Relaxed surfaces of CsLiO (Pnma)

Miller indices refer to the conventional cell with roughly a = 6.8 Å, b = 3.6 Å, c = 9.6 Å. A slab's termination, or an adsorbate's site, needn't be the most stable one. Unless it was free, the lattice is the bulk crystal's, which may come from another functional.

A (001) slab (8 Cs, 8 Li and 8 O atoms), relaxed in r2SCAN:
24
Lattice="3.5912 0 0 0 6.8157 0 0 0 34.0995" pbc="T T F"
Cs 2.693 6.5 8.348
Li 0.898 2.688 9.729
O 0.898 4.669 9.794
Li 2.693 3.969 9.924
O 2.693 2.047 10.05
Cs 0.898 0.201 11.657
Cs 0.898 3.621 12.948
O 2.693 5.615 14.398
Li 2.693 0.716 14.671
Li 0.898 6.211 14.684
O 0.898 1.314 14.926
Cs 2.693 3.342 16.318
Cs 2.693 6.75 17.781
O 0.898 4.722 19.174
Li 0.898 2.803 19.416
Li 2.693 4.124 19.428
O 2.693 2.207 19.701
Cs 0.898 0.213 21.151
Cs 0.898 3.609 22.442
O 2.693 5.455 24.049
Li 2.693 0.561 24.175
O 0.898 1.261 24.306
Li 0.898 6.095 24.37
Cs 2.693 3.092 25.751

A (103) slab (32 Cs, 32 Li and 32 O atoms), relaxed in r2SCAN with the first 48 atoms held:
96
Lattice="7.1825 0 0 0 22.5832 0 0 0 26.6062" pbc="T T F"
O 2.693 7.175 11.084
O 6.285 7.175 11.084
Li 0.898 7.62 11.573
Li 4.489 7.62 11.573
O 2.693 18.244 11.558
O 6.285 18.244 11.558
Li 0.898 18.905 11.587
Li 4.489 18.905 11.587
Cs 2.693 0.588 11.735
Cs 6.285 0.588 11.735
Cs 0.898 12.121 11.848
Cs 4.489 12.121 11.848
Cs 2.693 4.291 11.864
Cs 6.285 4.291 11.864
Cs 0.898 15.824 11.977
Cs 4.489 15.824 11.977
Li 2.693 8.792 12.139
Li 6.285 8.792 12.139
Li 2.693 20.09 12.126
Li 6.285 20.09 12.126
O 0.898 20.751 12.155
O 4.489 20.751 12.155
O 0.898 9.237 12.629
O 4.489 9.237 12.629
O 2.693 13.346 13.977
O 6.285 13.346 13.977
O 2.693 1.832 14.452
O 6.285 1.832 14.452
Li 0.898 2.493 14.48
Li 4.489 2.493 14.48
Li 0.898 13.791 14.467
Li 4.489 13.791 14.467
Cs 2.693 6.759 14.629
Cs 6.285 6.759 14.629
Cs 0.898 18.292 14.742
Cs 4.489 18.292 14.742
Cs 2.693 10.462 14.758
Cs 6.285 10.462 14.758
Cs 0.898 21.995 14.871
Cs 4.489 21.995 14.871
Li 2.693 3.678 15.019
Li 6.285 3.678 15.019
O 0.898 4.339 15.048
O 4.489 4.339 15.048
Li 2.693 14.963 15.033
Li 6.285 14.963 15.033
O 0.898 15.408 15.523
O 4.489 15.408 15.523
Cs 4.485 0.108 6.801
Li 0.895 1.698 8.628
O 2.704 1.022 8.66
O 6.268 1.024 8.654
Li 4.462 12.927 8.754
Li 0.871 12.964 8.774
Cs 0.903 6.096 8.931
Cs 0.857 10.055 8.859
Cs 2.684 17.032 8.854
Cs 6.268 17.034 8.855
Cs 4.495 5.975 8.988
Cs 4.448 9.95 9.064
O 2.663 12.174 9.059
O 6.259 12.175 9.058
Cs 0.893 21.296 9.06
Li 4.487 1.573 9.166
Li 2.69 2.87 9.154
Li 6.283 2.871 9.152
Li 2.674 14.076 9.295
Li 6.252 14.077 9.294
O 0.872 14.802 9.316
O 4.463 14.795 9.309
O 0.896 3.466 9.481
O 4.486 3.358 9.745
O 6.287 19.224 16.861
O 2.695 19.118 17.124
O 2.719 7.783 17.291
O 6.311 7.789 17.296
Li 0.918 8.507 17.311
Li 4.52 8.507 17.312
Li 6.286 21.01 17.44
Cs 2.698 1.288 17.546
O 0.927 10.409 17.546
O 4.514 10.409 17.547
Li 0.9 19.713 17.452
Li 4.49 19.712 17.454
Cs 6.324 12.628 17.553
Cs 6.279 16.606 17.617
Cs 2.733 12.536 17.731
Cs 2.688 16.49 17.676
Cs 0.907 5.552 17.752
Cs 4.506 5.55 17.751
Li 2.72 9.622 17.834
Li 6.311 9.654 17.851
O 0.886 21.561 17.946
Li 2.695 20.886 17.977
O 4.505 21.559 17.952
Cs 6.288 22.477 19.804

A (101) slab (8 Cs, 8 Li and 8 O atoms), relaxed in r2SCAN with the first 12 atoms held:
24
Lattice="3.5912 0 0 0 11.7632 0 0 0 25.7732" pbc="T T F"
Li 2.693 4.278 10.644
Li 2.693 10.172 10.635
O 0.898 10.733 10.985
O 0.898 4.424 11.289
Cs 2.693 1.283 11.811
Cs 0.898 7.319 12.028
Cs 2.693 4.444 13.745
Cs 0.898 10.48 13.962
O 2.693 7.339 14.484
O 2.693 1.03 14.788
Li 0.898 1.591 15.138
Li 0.898 7.485 15.129
Cs 0.898 0.882 8.315
Cs 0.898 6.628 8.413
O 2.693 2.921 9.217
O 2.693 8.584 9.472
Li 0.898 3.422 9.674
Li 0.898 9.314 9.678
Li 2.693 2.449 16.095
Li 2.693 8.341 16.099
O 0.898 3.179 16.301
O 0.898 8.842 16.556
Cs 2.693 5.135 17.36
Cs 2.693 10.881 17.459

A (001) slab (12 Cs, 12 Li and 12 O atoms), relaxed in r2SCAN with the first 14 atoms held:
36
Lattice="3.5912 0 0 0 6.8157 0 0 0 43.687" pbc="T T F"
Cs 2.693 3.275 16.322
Cs 2.693 6.682 17.777
O 0.898 4.669 19.185
Li 2.693 4.059 19.439
Li 0.898 2.757 19.454
O 2.693 2.146 19.709
Cs 0.898 0.133 21.116
Cs 0.898 3.541 22.571
O 2.693 5.554 23.978
Li 2.693 0.651 24.248
Li 0.898 6.165 24.233
O 0.898 1.261 24.502
Cs 2.693 3.275 25.91
Cs 2.693 6.682 27.365
Cs 2.693 6.438 8.354
Li 0.898 2.621 9.741
O 0.898 4.604 9.798
Li 2.693 3.902 9.926
O 2.693 1.981 10.058
Cs 0.898 0.125 11.659
Cs 0.898 3.547 12.952
O 2.693 5.547 14.398
Li 2.693 0.645 14.673
Li 0.898 6.144 14.687
O 0.898 1.243 14.932
O 0.898 4.651 28.755
Li 0.898 2.736 29
Li 2.693 4.053 29.013
O 2.693 2.139 29.289
Cs 0.898 0.139 30.735
Cs 0.898 3.532 32.028
O 2.693 5.389 33.629
Li 2.693 0.494 33.761
O 0.898 1.196 33.889
Li 0.898 6.029 33.946
Cs 2.693 3.03 35.333
